Relaxed structures: R-3m RbTbSe2(10-14) on I-42d CdSnAs2(110)

4 cells of RbTbSe2(10-14) on 3 of CdSnAs2(110), with [1-210] along [1-10]; the film is strained by +2.7% and −3.1% in the plane and +0.4% along its normal. The learned potential PET-MAD placed the film on the substrate, for up to three pairs of terminations. DFT then relaxed up to 6 Å on each side of the interface, with the rest of the substrate held and the rest of the film rigid, and the same atoms of each slab alone.

The interface (66 As, 33 Cd, 24 Rb, 48 Se, 33 Sn and 24 Tb atoms), relaxed in r2SCAN+rVV10:
228
Lattice="5.0674 7.0182 0 -17.1138 7.0182 0 0 0 56" pbc="T T F"
As -12.329 6.305 7.607
As -4.935 6.305 7.607
As 2.459 6.305 7.607
As -0.15 2.714 7.876
As -9.87 9.732 7.876
As -2.477 9.732 7.876
Sn -0.424 0.182 8.466
Cd -5.175 3.846 8.462
Cd 2.219 3.846 8.462
Sn -10.144 7.2 8.466
Sn -2.75 7.2 8.466
Cd -7.501 10.865 8.462
Cd -13.326 6.981 9.995
Cd -5.932 6.981 9.995
Cd 1.462 6.981 9.995
Sn -8.587 3.55 10.125
Sn -1.194 3.55 10.125
Sn -10.914 10.568 10.125
As -3.648 2.615 10.197
As -8.466 6.177 10.157
As -1.072 6.177 10.157
As -13.368 9.633 10.197
As -5.974 9.633 10.197
As -10.792 13.195 10.157
Cd -0.014 0.013 12.344
As 0.027 2.658 12.295
Sn -4.882 3.5 12.325
Sn 2.511 3.5 12.325
As -12.229 6.132 12.297
As -4.835 6.132 12.297
As 2.559 6.132 12.297
Cd -9.734 7.031 12.344
Cd -2.34 7.031 12.344
As -9.693 9.677 12.295
As -2.299 9.677 12.295
Sn -7.209 10.518 12.325
As -3.656 2.616 14.455
Cd -8.557 3.509 14.475
Cd -1.163 3.509 14.475
As -8.494 6.157 14.494
As -1.1 6.157 14.494
Sn -13.417 7.018 14.475
Sn -6.023 7.018 14.475
Sn 1.371 7.018 14.475
As -13.376 9.634 14.455
As -5.983 9.634 14.455
Cd -10.883 10.527 14.475
As -10.82 13.175 14.494
Sn 0 0 16.639
Cd -4.86 3.509 16.639
Cd 2.534 3.509 16.639
As -12.191 6.157 16.619
As -4.797 6.157 16.619
As 2.597 6.157 16.619
Sn -9.72 7.018 16.639
Sn -2.326 7.018 16.639
Cd -7.186 10.527 16.639
As 0.041 2.616 16.658
As -9.68 9.634 16.658
As -2.286 9.634 16.658
As -3.634 2.648 18.822
Sn -8.557 3.509 18.803
Sn -1.163 3.509 18.803
As -8.516 6.125 18.783
As -1.123 6.125 18.783
Cd -13.417 7.018 18.803
Cd -6.023 7.018 18.803
Cd 1.371 7.018 18.803
As -13.354 9.666 18.822
As -5.96 9.666 18.822
Sn -10.883 10.527 18.803
As -10.843 13.143 18.783
As 0.063 2.648 20.948
As -9.657 9.666 20.948
As -2.263 9.666 20.948
Cd 0 0 20.967
Sn -4.86 3.509 20.967
Sn 2.534 3.509 20.967
As -12.213 6.125 20.986
As -4.82 6.125 20.986
As 2.574 6.125 20.986
Cd -9.72 7.018 20.967
Cd -2.326 7.018 20.967
Sn -7.186 10.527 20.967
As -3.656 2.616 23.112
Cd -8.557 3.509 23.131
Cd -1.163 3.509 23.131
Sn -13.417 7.018 23.131
Sn -6.023 7.018 23.131
Sn 1.371 7.018 23.131
As -13.376 9.634 23.112
As -5.983 9.634 23.112
Cd -10.883 10.527 23.131
As -8.494 6.157 23.151
As -1.1 6.157 23.151
As -10.82 13.175 23.151
As -4.678 6.035 25.183
As -12.18 6.146 25.21
Sn -9.749 7.041 25.217
As -9.698 9.629 25.237
Cd -7.27 10.559 25.178
Sn -0.033 0.027 25.301
Cd 2.45 3.559 25.266
As -2.183 9.598 25.27
As -0.059 2.659 25.415
As 2.532 6.22 25.36
Sn -2.233 6.972 25.391
Cd -4.717 3.37 25.481
Cd -5.982 6.982 27.188
As -5.933 9.618 27.239
Sn -8.602 3.581 27.262
As -8.476 6.169 27.278
Sn -10.91 10.526 27.348
Cd -13.369 6.97 27.385
As -13.338 9.59 27.355
As -10.784 13.124 27.364
Sn -1.176 3.457 27.7
As -1.13 6.135 27.71
Cd 1.456 6.968 27.728
As -3.715 2.657 27.909
Sn -7.349 10.82 28.98
Cd -10.012 7.166 29.112
Cd -2.875 7.245 29.486
As -9.662 9.766 29.491
Sn -14.474 10.506 29.506
Sn -5.385 3.99 29.644
As -5.377 6.532 29.649
As -2.665 9.894 29.588
Cd -11.882 13.826 29.65
As -12.35 6.212 29.676
As 0.202 2.517 29.762
As 2.703 6.034 29.872
Se -13.267 9.512 31.688
Rb 0.33 7.65 31.826
Rb -2.137 4.252 31.921
Se -10.651 13.004 32.038
Se -5.473 3.879 32.352
Se -2.976 7.49 32.422
Tb 1.108 1.773 32.605
Tb 3.696 5.351 32.558
Tb -5.808 6.878 32.57
Tb -3.346 10.334 32.584
Se -8.659 6.217 32.73
Rb -9.673 9.583 32.663
Se -6.162 9.738 32.718
Rb -12.195 6.069 32.785
Se -1.633 1.147 32.94
Se 0.946 4.603 32.98
Se -5.789 6.802 35.433
Se -15.614 8.568 35.398
Se -3.257 10.325 35.419
Se -13.092 12.074 35.401
Rb -4.908 3.499 35.632
Tb -8.606 6.18 35.642
Rb -9.778 12.347 35.62
Tb -1.382 0.945 35.726
Tb 1.169 4.46 35.724
Rb -2.38 7.018 35.65
Rb -12.29 8.838 35.703
Tb -6.083 9.681 35.667
Se -11.442 5.547 35.934
Se -8.912 9.066 35.906
Se -1.625 3.795 35.959
Se 0.911 7.312 35.958
Se -1.248 0.863 38.572
Se 1.285 4.372 38.572
Se -8.538 6.127 38.572
Se -6.005 9.636 38.572
Tb -1.534 3.73 38.8
Tb -11.358 5.484 38.8
Rb -5.18 6.364 38.801
Tb 1 7.239 38.8
Rb -15.003 8.119 38.801
Tb -8.824 8.994 38.8
Rb -2.646 9.873 38.801
Rb -12.47 11.628 38.801
Se -4.354 3.09 39.029
Se -1.82 6.6 39.029
Se -11.644 8.354 39.029
Se -9.11 11.863 39.029
Se -1.486 3.704 41.692
Se -11.31 5.459 41.692
Se 1.048 7.213 41.692
Se -8.776 8.968 41.692
Rb -0.661 0.432 41.921
Tb -4.305 3.062 41.919
Rb 1.873 3.941 41.921
Rb -7.951 5.696 41.921
Tb -1.771 6.571 41.919
Tb -11.595 8.325 41.919
Rb -5.417 9.205 41.921
Tb -9.061 11.834 41.919
Se -4.591 5.931 42.149
Se -14.415 7.686 42.149
Se -2.057 9.44 42.149
Se -11.881 11.195 42.149
Se -4.233 3.008 44.818
Se -1.699 6.517 44.818
Se -11.523 8.271 44.818
Se -8.989 11.781 44.818
Tb -4.486 5.857 45.044
Tb -14.31 7.612 45.044
Tb -1.953 9.366 45.044
Tb -11.776 11.121 45.044
Rb -0.904 3.274 45.068
Rb -10.728 5.028 45.068
Rb 1.629 6.783 45.068
Rb -8.194 8.537 45.068
Se 2.481 3.499 45.152
Se -7.343 5.254 45.152
Se 5.014 7.008 45.152
Se -4.809 8.763 45.152
Tb 2.438 3.526 47.9
Tb -7.385 5.28 47.9
Se -4.524 5.887 47.915
Tb 4.972 7.035 47.9
Se -14.348 7.642 47.915
Tb -4.852 8.789 47.9
Se -1.99 9.397 47.915
Se -11.814 11.151 47.915
Rb -3.676 2.605 48.406
Se -0.247 2.796 48.393
Se -10.07 4.551 48.393
Rb -1.142 6.114 48.406
Se 2.287 6.305 48.393
Rb -10.966 7.868 48.406
Se -7.537 8.06 48.393
Rb -8.432 11.378 48.406

The strained slab of R-3m RbTbSe2(10-14) alone (24 Rb, 48 Se and 24 Tb atoms), relaxed in r2SCAN+rVV10:
96
Lattice="5.0674 7.0182 0 -17.1138 7.0182 0 0 0 30.24" pbc="T T F"
Se -5.584 3.988 7.1
Rb -2.16 4.184 7.066
Rb -11.983 5.939 7.067
Se -3.051 7.497 7.099
Rb 0.373 7.695 7.084
Se -12.874 9.252 7.098
Rb -9.449 9.447 7.072
Se -10.34 12.761 7.099
Se -1.32 0.909 7.571
Se 1.213 4.418 7.571
Se -8.611 6.173 7.571
Tb -5.75 6.776 7.591
Tb -15.573 8.532 7.59
Se -6.077 9.682 7.571
Tb -3.217 10.285 7.591
Tb -13.039 12.041 7.59
Se -5.781 6.799 10.333
Se -15.605 8.554 10.332
Se -3.247 10.308 10.333
Se -13.071 12.063 10.332
Tb -1.352 0.931 10.449
Rb -4.934 3.52 10.43
Tb 1.181 4.441 10.448
Tb -8.643 6.195 10.449
Rb -2.401 7.027 10.427
Rb -12.224 8.781 10.426
Tb -6.109 9.705 10.449
Rb -9.69 12.292 10.427
Se -1.611 3.787 10.661
Se -11.435 5.542 10.661
Se 0.922 7.297 10.661
Se -8.902 9.051 10.661
Se -1.249 0.86 13.34
Se 1.285 4.369 13.34
Se -8.539 6.123 13.34
Se -6.005 9.632 13.34
Tb -1.534 3.726 13.567
Tb -11.358 5.481 13.567
Rb -5.18 6.36 13.569
Tb 0.999 7.235 13.567
Rb -15.004 8.115 13.569
Tb -8.824 8.99 13.567
Rb -2.646 9.869 13.569
Rb -12.47 11.624 13.569
Se -4.354 3.087 13.797
Se -1.82 6.596 13.797
Se -11.644 8.35 13.797
Se -9.11 11.859 13.797
Se -1.486 3.7 16.459
Se -11.31 5.455 16.459
Se 1.048 7.209 16.459
Se -8.776 8.964 16.459
Rb -0.661 0.428 16.689
Tb -4.306 3.058 16.687
Rb 1.872 3.937 16.689
Rb -7.951 5.692 16.689
Tb -1.772 6.567 16.687
Tb -11.596 8.321 16.687
Rb -5.418 9.201 16.689
Tb -9.062 11.83 16.687
Se -4.592 5.927 16.917
Se -14.415 7.682 16.917
Se -2.058 9.436 16.917
Se -11.882 11.191 16.917
Se -4.234 3.004 19.586
Se -1.7 6.513 19.586
Se -11.524 8.268 19.586
Se -8.99 11.777 19.586
Rb -0.905 3.27 19.836
Rb -10.729 5.024 19.836
Tb -4.487 5.853 19.812
Rb 1.629 6.779 19.836
Tb -14.31 7.608 19.812
Rb -8.195 8.534 19.836
Tb -1.953 9.362 19.812
Tb -11.777 11.117 19.812
Se 2.48 3.495 19.92
Se -7.344 5.25 19.92
Se 5.014 7.005 19.92
Se -4.81 8.759 19.92
Tb 2.438 3.522 22.667
Tb -7.386 5.276 22.667
Se -4.524 5.884 22.683
Tb 4.972 7.031 22.667
Se -14.348 7.638 22.683
Tb -4.852 8.786 22.667
Se -1.99 9.393 22.683
Se -11.814 11.147 22.683
Rb -3.677 2.601 23.173
Se -0.247 2.792 23.16
Se -10.071 4.547 23.16
Rb -1.143 6.11 23.173
Se 2.287 6.301 23.16
Rb -10.967 7.865 23.173
Se -7.537 8.056 23.16
Rb -8.433 11.374 23.173
